Relaxed structures from a DFT study of these cases:
- the Si-F pair (Si on Al's site and F off-centre on a vacant Al site) in Al (Fm-3m); 108-site supercell
- Si on Al's site in Al (Fm-3m); 108-site supercell
- F off-centre on a vacant Al site in Al (Fm-3m); 108-site supercell

They can include metastable forms, forms that only their symmetry keeps from distorting, and reference structures, such as a clean host or a free molecule. Many lattices were held, and may come from another functional. Learned potentials proposed many of the starting structures, and made any amorphous part.

A supercell with Si in place of Al (107 Al and 1 Si atoms), relaxed in r2SCAN:
108
Lattice="0 0 11.9621 11.9621 0 0 0 11.9621 0" pbc="T T T"
Al 3.993 0 0
Si 7.975 0 0
Al 11.956 0 0
Al 1.994 1.993 0
Al 5.994 1.981 0
Al 9.956 1.981 0
Al 3.993 3.981 0
Al 7.975 3.981 0
Al 11.956 3.981 0
Al 1.994 5.981 0
Al 5.982 5.981 0
Al 9.968 5.981 0
Al 3.993 7.981 0
Al 7.975 7.981 0
Al 11.956 7.981 0
Al 1.994 9.969 0
Al 5.994 9.981 0
Al 9.956 9.981 0
Al 1.994 0 1.993
Al 5.994 0 1.981
Al 9.956 0 1.981
Al 3.991 1.989 1.989
Al 7.975 1.981 1.981
Al 11.958 1.989 1.989
Al 1.994 3.986 1.993
Al 5.985 3.983 1.989
Al 9.964 3.983 1.989
Al 3.989 5.981 1.993
Al 7.975 5.981 1.993
Al 11.961 5.981 1.993
Al 1.994 7.976 1.993
Al 5.985 7.979 1.989
Al 9.964 7.979 1.989
Al 3.991 9.973 1.989
Al 7.975 9.981 1.981
Al 11.958 9.973 1.989
Al 3.993 0 3.981
Al 7.975 0 3.981
Al 11.956 0 3.981
Al 1.994 1.993 3.986
Al 5.985 1.989 3.983
Al 9.964 1.989 3.983
Al 0.001 3.988 3.988
Al 3.987 3.988 3.988
Al 7.975 3.981 3.981
Al 1.994 5.981 3.991
Al 5.982 5.981 3.986
Al 9.968 5.981 3.986
Al 0.001 7.974 3.988
Al 3.987 7.974 3.988
Al 7.975 7.981 3.981
Al 1.994 9.969 3.986
Al 5.985 9.973 3.983
Al 9.964 9.973 3.983
Al 1.994 0 5.981
Al 5.982 0 5.981
Al 9.968 0 5.981
Al 3.989 1.993 5.981
Al 7.975 1.993 5.981
Al 11.961 1.993 5.981
Al 1.994 3.991 5.981
Al 5.982 3.986 5.981
Al 9.968 3.986 5.981
Al 0.004 5.981 5.981
Al 3.984 5.981 5.981
Al 7.975 5.981 5.981
Al 1.994 7.971 5.981
Al 5.982 7.976 5.981
Al 9.968 7.976 5.981
Al 3.989 9.969 5.981
Al 7.975 9.969 5.981
Al 11.961 9.969 5.981
Al 3.993 0 7.981
Al 7.975 0 7.981
Al 11.956 0 7.981
Al 1.994 1.993 7.976
Al 5.985 1.989 7.979
Al 9.964 1.989 7.979
Al 0.001 3.988 7.974
Al 3.987 3.988 7.974
Al 7.975 3.981 7.981
Al 1.994 5.981 7.971
Al 5.982 5.981 7.976
Al 9.968 5.981 7.976
Al 0.001 7.974 7.974
Al 3.987 7.974 7.974
Al 7.975 7.981 7.981
Al 1.994 9.969 7.976
Al 5.985 9.973 7.979
Al 9.964 9.973 7.979
Al 1.994 0 9.969
Al 5.994 0 9.981
Al 9.956 0 9.981
Al 3.991 1.989 9.973
Al 7.975 1.981 9.981
Al 11.958 1.989 9.973
Al 1.994 3.986 9.969
Al 5.985 3.983 9.973
Al 9.964 3.983 9.973
Al 3.989 5.981 9.969
Al 7.975 5.981 9.969
Al 11.961 5.981 9.969
Al 1.994 7.976 9.969
Al 5.985 7.979 9.973
Al 9.964 7.979 9.973
Al 3.991 9.973 9.973
Al 7.975 9.981 9.981
Al 11.958 9.973 9.973

A supercell with Si in place of Al and F in place of Al (106 Al, 1 F and 1 Si atoms), relaxed in r2SCAN:
108
Lattice="0 0 11.9621 11.9621 0 0 0 11.9621 0" pbc="T T T"
Al 5.972 1.983 0.005
Al 0.001 4.018 0.002
Al 3.993 3.989 0.001
Al 8.007 3.956 0.019
Al 1.995 5.99 0.001
Al 5.99 5.97 -0.001
Al 9.971 5.993 0.001
Al 7.97 7.975 0.001
Al 5.994 9.984 0.001
Si 7.915 11.958 0.01
F 10.826 1.098 0.874
Al 1.97 0.024 1.969
Al 3.982 1.994 1.991
Al 7.939 1.992 1.976
Al 2.03 4.031 2.011
Al 5.97 3.994 1.994
Al 9.964 4.013 1.993
Al 0.003 6.008 1.998
Al 3.997 5.999 1.997
Al 7.969 5.994 1.998
Al 1.99 7.984 1.992
Al 5.965 7.969 1.996
Al 9.964 7.977 1.992
Al 7.931 9.929 2.007
Al 3.987 9.975 1.989
Al 11.929 9.993 1.962
Al 9.812 11.89 2.021
Al 5.965 11.96 1.99
Al 0.062 2.121 2.057
Al 3.984 0.002 3.982
Al 11.927 0.024 3.956
Al 2.012 2.01 4.011
Al 5.976 1.99 3.985
Al 9.957 1.993 3.979
Al 0.012 4.027 4.022
Al 4.001 4.002 4.003
Al 7.968 3.989 4
Al 2.008 6.004 4.004
Al 5.976 5.987 3.991
Al 9.969 5.985 3.987
Al 3.981 7.98 3.987
Al 7.959 7.964 3.999
Al 11.96 7.981 3.986
Al 1.979 9.981 3.973
Al 5.963 9.961 3.996
Al 9.95 9.952 4.004
Al 7.934 11.95 4.009
Al 1.988 0.002 5.972
Al 9.964 0.003 5.974
Al 4.002 1.997 5.994
Al 7.973 1.991 5.984
Al 11.956 1.995 5.974
Al 2.007 4.004 5.997
Al 5.986 3.982 5.99
Al 9.969 3.985 5.983
Al 0.006 5.998 5.99
Al 3.994 5.986 5.988
Al 7.976 5.977 5.992
Al 1.992 7.978 5.977
Al 5.976 7.969 5.99
Al 9.964 7.967 5.99
Al 3.984 9.97 5.976
Al 7.961 9.959 5.996
Al 11.958 9.973 5.973
Al 5.967 11.959 5.991
Al 11.96 11.959 7.949
Al 7.972 0 7.977
Al 1.991 1.992 7.967
Al 5.999 1.992 7.995
Al 9.965 1.986 7.975
Al -0.001 3.989 7.967
Al 3.995 3.986 7.977
Al 7.978 3.976 7.99
Al 1.997 5.987 7.968
Al 5.981 5.983 7.975
Al 9.967 5.965 7.987
Al 0.005 7.964 7.955
Al 3.994 7.966 7.97
Al 7.977 7.975 7.983
Al 2.008 9.955 7.953
Al 5.983 9.971 7.976
Al 9.967 9.97 7.968
Al 4.004 11.958 7.961
Al -0.001 1.99 9.943
Al 0.016 9.928 9.926
Al 2.033 11.947 9.924
Al 3.992 1.991 9.967
Al 8.019 1.955 10.047
Al 9.981 3.945 10.011
Al 2.008 3.992 9.962
Al 5.99 3.98 9.976
Al 0.001 5.99 9.963
Al 3.998 5.978 9.97
Al 7.978 5.978 9.97
Al 2.007 7.959 9.955
Al 5.988 7.973 9.973
Al 9.968 7.972 9.965
Al 4.009 9.957 9.957
Al 7.973 9.966 9.973
Al 5.981 11.96 9.969
Al 9.964 11.952 9.955
Al 0.064 11.889 11.829
Al 2.015 9.945 11.947
Al 3.984 0.002 11.96
Al 1.996 1.998 11.957
Al 4.006 7.971 11.959
Al 11.956 7.985 11.96
Al 9.949 9.961 11.954

A supercell with Si in place of Al and F in place of Al (106 Al, 1 F and 1 Si atoms), relaxed in r2SCAN:
108
Lattice="0 0 11.9621 11.9621 0 0 0 11.9621 0" pbc="T T T"
Al 3.997 0.004 -0.001
Al 6.006 1.969 0.001
Al 4.006 3.969 0.003
Al 7.971 3.978 -0.001
Al 11.957 3.987 0.003
Al 2.017 5.958 0.015
Al 9.965 5.973 0.006
Al 3.988 7.98 0.003
Al 2.002 9.972 0.006
Al 0.071 7.904 0.133
Al 8.015 9.966 1.917
Al 9.971 11.922 1.917
Al 2.013 0.005 2
Al 4 1.989 1.991
Al 7.978 1.976 1.981
Al 11.96 2.001 1.995
Al 2.007 3.97 2.009
Al 5.986 3.975 1.991
Al 9.968 3.982 1.996
Al 0.014 5.944 2.037
Al 4.005 5.967 2.009
Al 7.97 5.962 2
Al 2.031 7.961 2.037
Al 5.974 7.977 1.995
Al 9.964 7.975 2.019
Al -0.001 9.973 2.019
Al 3.993 9.969 1.996
Al 5.998 11.959 1.981
Al 11.956 0.004 3.99
Al 1.996 1.997 3.993
Al 5.985 1.99 3.984
Al 9.963 1.976 3.97
Al 0.004 3.979 4.006
Al 3.994 3.981 3.995
Al 7.976 3.972 3.98
Al 2.008 5.966 4.011
Al 5.978 5.979 3.993
Al 9.969 5.984 3.994
Al 0.001 7.973 4.014
Al 3.996 7.97 4.006
Al 7.971 7.981 3.99
Al 1.991 9.968 3.994
Al 5.999 9.974 3.97
Al 9.965 9.972 3.985
Al 4.003 11.96 3.98
Al 7.979 11.957 3.967
Al 2.004 0.013 5.964
Al 9.968 0.001 5.979
Al 0 2.008 5.972
Al 3.995 1.998 5.973
Al 7.977 1.988 5.973
Al 1.992 3.994 5.986
Al 5.977 3.979 5.973
Al 9.964 3.973 5.97
Al 0.001 5.984 5.988
Al 3.981 5.983 5.986
Al 7.961 5.97 5.964
Al 1.991 7.973 5.988
Al 5.967 7.975 5.972
Al 9.965 7.981 5.988
Al 4.002 9.973 5.97
Al 7.974 9.968 5.979
Al 11.956 9.972 5.988
Al 5.987 11.959 5.973
Al 0.01 0.043 7.943
Al 7.932 7.965 7.943
Al 4.01 0.014 7.965
Al 7.971 0.004 7.971
Al 2.008 2.014 7.96
Al 5.982 1.993 7.977
Al 9.966 1.994 7.981
Al 3.981 3.994 7.974
Al 7.961 3.965 7.965
Al 11.96 3.996 7.976
Al 1.982 5.993 7.985
Al 5.961 5.967 7.96
Al 9.953 5.962 7.953
Al 3.979 7.977 7.976
Al 11.934 8.003 8.001
Al 2.013 9.984 7.953
Al 5.98 9.971 7.981
Al 9.958 9.979 7.986
Al 9.833 7.91 9.905
Al 0.065 10.104 9.905
Al 2.035 0.042 9.951
Al 5.982 0.005 9.974
Al 9.955 0.027 10
Al 0.001 2.02 9.968
Al 4.001 2.008 9.966
Al 7.97 1.993 9.974
Al 1.991 3.993 9.97
Al 5.967 3.973 9.966
Al 9.964 3.991 9.97
Al 7.932 5.94 9.951
Al 3.982 5.983 9.97
Al 11.936 6.004 9.993
Al 1.971 8.001 9.993
Al 5.955 7.974 9.968
Al 3.984 9.973 9.97
Al 7.948 9.982 10
F 10.856 9.08 11.083
Si 8.01 11.927 11.932
Al 0.009 0.031 11.961
Al 1.994 2.004 11.96
Al 9.962 1.999 11.959
Al 5.971 5.981 11.96
Al 7.943 7.966 11.961
Al 5.975 9.975 11.959

A supercell with Si in place of Al and F in place of Al (106 Al, 1 F and 1 Si atoms), relaxed in r2SCAN:
108
Lattice="0 0 11.9621 11.9621 0 0 0 11.9621 0" pbc="T T T"
Al 3.985 0 0.002
Al 5.988 1.978 0
Al 7.977 3.966 0.003
Al 11.959 3.976 0.001
Al 1.997 5.979 0
Al 6.018 6.016 0.017
Al 9.968 5.954 0
Al 3.983 7.982 0.002
Al 5.959 9.986 0.001
Si 7.998 11.95 0.023
F 8.859 8.912 0.884
Al 5.942 0.037 2.004
Al 3.972 2.001 1.995
Al 7.97 1.971 1.982
Al 11.958 1.985 1.988
Al 2.003 3.97 1.996
Al 5.979 3.973 1.993
Al 9.968 3.954 1.993
Al 0.038 5.94 2.009
Al 3.978 5.978 1.993
Al 7.975 5.954 1.993
Al 1.986 7.974 1.991
Al 5.957 7.98 1.989
Al 11.937 9.949 1.966
Al 3.958 9.974 1.995
Al 9.942 11.947 1.968
Al 1.986 11.958 1.993
Al 10.034 7.847 2.06
Al 7.837 10.053 2.063
Al 3.969 0.014 3.998
Al 7.958 0.024 4.005
Al 1.988 1.99 3.984
Al 5.969 2.007 3.998
Al 9.963 1.985 3.983
Al 0.015 3.967 4.002
Al 3.982 3.984 3.992
Al 7.975 3.976 3.984
Al 9.984 5.94 4.025
Al 2.008 5.966 4.002
Al 5.976 5.978 4.001
Al 0.02 7.961 4.008
Al 3.98 7.975 3.987
Al 7.968 7.974 3.986
Al 9.94 9.949 3.962
Al 1.985 9.967 3.983
Al 5.939 9.986 4.026
Al 11.948 11.949 3.973
Al 1.991 0 5.978
Al 5.967 0.012 5.998
Al 3.983 2.001 5.989
Al 7.971 2.004 5.992
Al 11.959 1.99 5.975
Al 2 3.983 5.988
Al 5.983 3.99 5.989
Al 9.971 3.97 5.991
Al 0.015 5.966 5.996
Al 3.987 5.981 5.989
Al 7.975 5.979 5.984
Al 2.005 7.967 5.992
Al 5.978 7.977 5.985
Al 9.966 7.974 5.974
Al 3.972 9.973 5.991
Al 7.971 9.968 5.974
Al 11.958 9.967 5.972
Al 9.968 11.958 5.973
Al 9.97 9.974 7.945
Al 0.011 0.014 7.956
Al 3.99 0.002 7.978
Al 7.977 0 7.972
Al 2.002 2.001 7.97
Al 5.984 1.999 7.98
Al 9.97 2.001 7.959
Al 0.004 3.984 7.969
Al 3.985 3.989 7.973
Al 7.973 3.992 7.992
Al 2.002 5.981 7.975
Al 5.985 5.984 7.982
Al 9.968 5.978 7.965
Al -0.001 7.975 7.967
Al 4 7.973 7.987
Al 7.977 7.982 7.97
Al 2.004 9.973 7.959
Al 5.979 9.973 7.967
Al 9.978 0.037 9.93
Al 9.964 7.98 9.944
Al 0.039 9.986 9.927
Al 7.975 9.986 9.946
Al 2.011 0.012 9.954
Al 5.991 0.015 9.978
Al 0.011 2.007 9.956
Al 3.992 1.999 9.972
Al 7.975 1.978 9.976
Al 2.002 3.99 9.97
Al 5.986 3.99 9.973
Al 9.967 3.973 9.967
Al 0.014 5.978 9.963
Al 3.995 5.984 9.972
Al 7.992 6.016 10.005
Al 1.997 7.977 9.966
Al 6.025 7.998 10.012
Al 3.98 9.973 9.966
Al 10.038 10.053 11.825
Al 0.018 0.024 11.946
Al 2.005 2.004 11.958
Al 9.957 1.971 11.958
Al 4.005 3.992 11.961
Al -0.001 7.974 11.955
Al 1.987 9.968 11.959

A supercell with Si in place of Al and F in place of Al (106 Al, 1 F and 1 Si atoms), relaxed in r2SCAN:
108
Lattice="0 0 11.9621 11.9621 0 0 0 11.9621 0" pbc="T T T"
Al 4.027 -0.001 0.001
Al 2.02 1.991 0
Al 4.004 3.986 0
Al 7.936 4.027 0.015
Al 11.959 4.011 0.002
Al 1.997 5.99 0.001
Al 5.972 5.998 0.003
Al 9.965 6.009 0.003
Al 4.012 7.971 0.003
Al 2.035 9.928 0.014
Al 6.003 9.982 0
Al 9.887 2.126 0.078
Al 0.131 11.888 0.074
Al 6.003 0 1.98
Al 9.98 0.025 1.965
Al -0.001 1.994 1.996
Al 3.998 1.99 1.99
Al 7.952 2.003 2.01
Al 1.997 3.99 2.009
Al 5.968 4 2.003
Al 9.951 4.031 2.032
Al 3.992 5.986 1.996
Al 7.961 6.005 2.006
Al 11.959 5.989 1.993
Al 2.008 7.959 2.006
Al 5.989 7.984 1.99
Al 9.966 7.986 1.987
Al 0.012 9.947 2.015
Al 4.011 9.957 2.005
Al 7.986 9.998 1.964
Al 2.035 11.948 2.034
Al 7.978 0.002 3.974
Al 11.959 0.003 3.978
Al 1.997 1.991 3.989
Al 5.974 1.996 3.996
Al 9.967 1.996 3.981
Al -0.001 3.99 3.991
Al 3.983 3.988 3.996
Al 7.962 3.999 3.999
Al 1.993 5.98 3.998
Al 5.974 5.989 3.994
Al 9.964 6 3.996
Al 0.004 7.962 4
Al 3.991 7.967 3.995
Al 7.978 7.989 3.973
Al 2.008 9.956 4.003
Al 5.989 9.972 3.978
Al 9.966 9.975 3.976
Al 4.012 11.959 3.991
Al 1.997 -0.001 5.972
Al 3.976 1.994 5.992
Al 7.976 1.993 5.974
Al 11.959 1.992 5.973
Al 1.991 3.986 5.988
Al 5.974 3.984 5.983
Al 9.968 3.99 5.971
Al 0.005 5.97 5.992
Al 3.987 5.983 5.979
Al 7.973 5.987 5.975
Al 1.993 7.964 5.983
Al 5.974 7.968 5.973
Al 9.964 7.966 5.962
Al 3.992 9.967 5.976
Al 7.961 9.956 5.957
Al 11.959 9.97 5.973
Al 5.972 11.959 5.964
Al 9.965 11.959 5.953
Al 9.951 9.93 7.931
Al 7.936 11.947 7.935
Al 4.004 0 7.976
Al 1.956 1.976 8.014
Al 5.982 1.989 7.974
Al 9.964 1.99 7.954
Al 11.943 3.944 8.018
Al 3.98 3.984 7.978
Al 7.96 3.99 7.972
Al 1.991 5.975 7.976
Al 5.974 5.979 7.978
Al 9.968 5.991 7.972
Al -0.001 7.971 7.972
Al 3.983 7.966 7.974
Al 7.962 7.963 7.963
Al 1.997 9.953 7.973
Al 5.968 9.959 7.962
Al 11.959 11.96 7.951
Al 9.887 11.884 9.836
Al 2.02 0 9.971
Al 6.005 0.002 9.977
Al 4.003 1.988 9.974
Al 7.967 1.996 9.966
Al 1.956 3.948 9.986
Al 5.982 3.989 9.973
Al 9.964 4.008 9.972
Al 3.976 5.97 9.968
Al 7.976 5.988 9.969
Al 11.959 5.989 9.97
Al 1.997 7.973 9.971
Al 5.974 7.967 9.967
Al 9.967 7.981 9.966
Al -0.001 9.966 9.968
Al 3.998 9.972 9.972
Al 7.952 9.952 9.959
F 11.035 1.089 10.873
Si 8.031 0.056 11.906
Al 9.98 9.998 11.937
Al 6.005 1.986 11.96
Al 7.978 7.989 11.96
Al 11.959 7.984 11.959

A supercell with Si in place of Al and F in place of Al (106 Al, 1 F and 1 Si atoms), relaxed in r2SCAN:
108
Lattice="0 0 11.9621 11.9621 0 0 0 11.9621 0" pbc="T T T"
Al 3.97 0.008 0.008
Al 1.98 1.991 0.002
Al 5.897 2.076 0.028
Al 3.953 4.01 0.008
Al 7.968 3.98 0.003
Al 11.948 3.966 0
Al 9.971 5.946 0.002
Al 1.995 5.976 0.003
Al 5.972 5.975 0.006
Al 7.974 7.941 0.003
Al 0.016 7.954 -0.001
Al 3.993 7.984 0
Al 10.001 9.867 0.044
Al 6.009 10 0.001
Si 7.681 0.237 0.237
Al 9.915 11.942 1.945
Al 1.98 0.002 1.991
Al 3.958 2.01 2.01
Al 11.933 1.979 1.979
Al 1.978 3.987 1.996
Al 5.964 4.01 2.011
Al 9.965 3.983 1.989
Al 0.011 5.967 2.001
Al 3.978 5.987 2
Al 7.973 5.983 1.998
Al 9.975 7.947 2.013
Al 2.004 7.965 1.999
Al 5.976 7.984 2.008
Al 0.008 9.959 2.001
Al 3.985 9.974 1.987
Al 7.966 9.992 1.972
Al 5.897 0.028 2.076
Al 7.951 2.058 2.058
Al 3.953 0.008 4.01
Al 7.968 0.003 3.98
Al 11.948 0 3.966
Al 1.978 1.996 3.987
Al 5.964 2.011 4.01
Al 9.965 1.989 3.983
Al 3.978 3.997 3.997
Al 7.967 4.01 4.01
Al 11.957 3.985 3.985
Al 1.996 5.979 3.996
Al 5.979 5.995 3.998
Al 9.972 5.967 3.99
Al 0.013 7.961 3.995
Al 3.985 7.982 3.994
Al 7.974 7.982 3.975
Al 2.002 9.967 3.988
Al 5.981 9.973 3.992
Al 9.961 9.97 3.966
Al 9.971 0.002 5.946
Al 1.995 0.003 5.976
Al 5.972 0.006 5.975
Al 0.011 2.001 5.967
Al 3.978 2 5.987
Al 7.973 1.998 5.983
Al 1.996 3.996 5.979
Al 5.979 3.998 5.995
Al 9.972 3.99 5.967
Al 0.008 5.971 5.971
Al 3.98 5.985 5.985
Al 7.974 5.997 5.997
Al 2.004 7.971 5.977
Al 5.986 7.98 5.988
Al 9.973 7.963 5.954
Al 0.008 9.969 5.96
Al 4.004 9.968 5.995
Al 7.977 9.971 5.967
Al 7.974 0.003 7.941
Al 9.975 2.013 7.947
Al 9.998 9.942 7.904
Al 0.016 -0.001 7.954
Al 3.993 0 7.984
Al 2.004 1.999 7.965
Al 5.976 2.008 7.984
Al 0.013 3.995 7.961
Al 3.985 3.994 7.982
Al 7.974 3.975 7.982
Al 2.004 5.977 7.971
Al 5.986 5.988 7.98
Al 9.973 5.954 7.963
Al 0.031 7.955 7.955
Al 4.001 7.98 7.98
Al 8 8.007 8.007
Al 2.009 9.969 7.967
Al 6.031 9.991 8.022
Al 10.001 0.044 9.867
Al 9.998 7.904 9.942
Al 0.051 9.945 9.945
Al 6.009 0.001 10
Al 0.008 2.001 9.959
Al 3.985 1.987 9.974
Al 7.966 1.972 9.992
Al 2.002 3.988 9.967
Al 5.981 3.992 9.973
Al 9.961 3.966 9.97
Al 0.008 5.96 9.969
Al 4.004 5.995 9.968
Al 7.977 5.967 9.971
Al 2.009 7.967 9.969
Al 6.031 8.022 9.991
Al 4.007 9.978 9.978
Al 2 11.96 9.967
F 9.03 10.636 10.636
Al 9.915 1.945 11.942
Al 11.931 11.93 11.93
Al 2 9.967 11.96

A supercell with Si in place of Al and F in place of Al (106 Al, 1 F and 1 Si atoms), relaxed in r2SCAN:
108
Lattice="0 0 11.9621 11.9621 0 0 0 11.9621 0" pbc="T T T"
Al 3.984 -0.001 0.001
Al 1.98 1.98 0.013
Al 3.987 3.977 0.001
Al 11.956 3.975 0.003
Al 9.97 5.974 0
Al 5.988 9.984 -0.001
Al 11.927 11.937 0.021
Al 9.799 0.046 1.882
Al 0.064 9.842 1.928
Al 5.968 0.003 1.977
Al 3.984 1.986 1.991
Al 7.933 2.026 1.969
Al 11.931 1.969 2.015
Al 1.989 3.976 1.994
Al 5.968 3.993 1.985
Al 9.963 3.98 1.992
Al 0.003 5.953 1.99
Al 3.997 5.964 1.989
Al 7.971 5.971 1.993
Al 2.031 7.936 1.978
Al 9.969 7.948 1.992
Al 5.974 7.974 1.989
Al 3.987 9.969 1.991
Al 7.95 9.972 1.978
Al 1.97 11.938 2.017
F 10.869 10.872 3.096
Al 3.988 -0.001 3.982
Al 2.015 2.015 4
Al 5.979 1.988 3.98
Al 9.96 1.994 3.985
Al 3.997 3.999 3.99
Al 7.971 3.986 3.981
Al 11.961 3.983 3.991
Al 1.993 5.975 3.989
Al 5.994 5.994 3.987
Al 9.97 5.972 3.986
Al 0.003 7.947 3.989
Al 3.989 7.972 3.986
Al 8.013 8.018 3.966
Al 1.998 9.964 3.992
Al 5.975 9.974 3.981
Al 7.95 11.96 3.973
Al 0.064 0.073 4.114
Al 9.985 8.013 5.944
Al 8.012 9.988 5.941
Al 2.029 0.015 6.02
Al 5.971 -0.001 5.982
Al 9.968 0.004 6.008
Al 0.012 2.032 6.023
Al 4.004 2.007 5.995
Al 7.97 2.009 5.982
Al 2.006 4.006 5.995
Al 5.983 3.995 5.979
Al 9.969 3.986 5.981
Al 0.003 5.972 5.985
Al 3.992 5.984 5.978
Al 7.978 5.988 5.977
Al 2.008 7.968 5.986
Al 5.989 7.98 5.978
Al 0.001 9.97 6.01
Al 3.992 9.97 5.983
Al 4.001 0.003 7.995
Al 7.97 0.001 7.988
Al 11.958 0.004 8.011
Al 2.009 2.007 7.998
Al 5.982 1.993 7.986
Al 9.966 1.99 7.985
Al 0.003 3.999 7.991
Al 3.996 3.994 7.982
Al 7.976 3.99 7.976
Al 1.994 5.977 7.977
Al 5.978 5.979 7.978
Al 9.966 5.993 7.964
Al 0.001 7.971 7.984
Al 3.994 7.977 7.972
Al 7.976 7.985 7.976
Al 1.993 9.971 7.985
Al 5.998 9.972 7.965
Al 9.966 9.975 7.987
Al 5.972 0.003 9.967
Al 3.99 1.988 9.979
Al 7.962 1.997 9.965
Al 11.956 1.986 9.98
Al 1.993 3.983 9.973
Al 5.979 3.989 9.966
Al 9.961 3.995 9.962
Al 0.002 5.966 9.962
Al 3.996 5.976 9.962
Al 7.976 5.986 9.961
Al 2.006 7.962 9.956
Al 5.988 7.984 9.965
Al 9.964 7.975 9.97
Al 4.003 9.97 9.963
Al 7.973 9.983 9.979
Al 11.956 9.97 9.979
Al 1.988 11.96 9.976
Al 9.953 11.961 9.989
Si 7.907 0.04 11.893
Al 9.943 2.012 11.94
Al 7.958 4 11.947
Al 2.008 5.96 11.95
Al 0.009 7.94 11.928
Al 4.009 7.968 11.949
Al 7.969 7.975 11.946
Al 2.014 9.954 11.941
Al 5.973 1.996 11.951
Al 5.977 5.978 11.96
Al 9.953 9.966 11.959
